Relaxed surfaces of Ti3C2Al7 (P-3m1)

Miller indices refer to the conventional cell with roughly a = 3.0 Å, c = 22.7 Å. A slab's termination, or an adsorbate's site, needn't be the most stable one. Unless it was free, the lattice is the bulk crystal's, which may come from another functional.

A (0001) slab (7 Al, 2 C and 3 Ti atoms), relaxed in r2SCAN with the first 8 atoms held:
12
Lattice="3.0057 0 0 -1.5028 2.603 0 0 0 35.0841" pbc="T T F"
Al 1.503 0.868 11.752
Al 0 0 13.977
Ti 0 1.735 16.252
C 1.503 0.868 17.348
Ti 0 0 18.649
C 0 1.735 19.949
Ti 1.503 0.868 21.045
Al 0 0 23.32
Al 0 0 7.401
Al 0 1.735 9.595
Al 0 1.735 25.548
Al 1.503 0.868 27.769
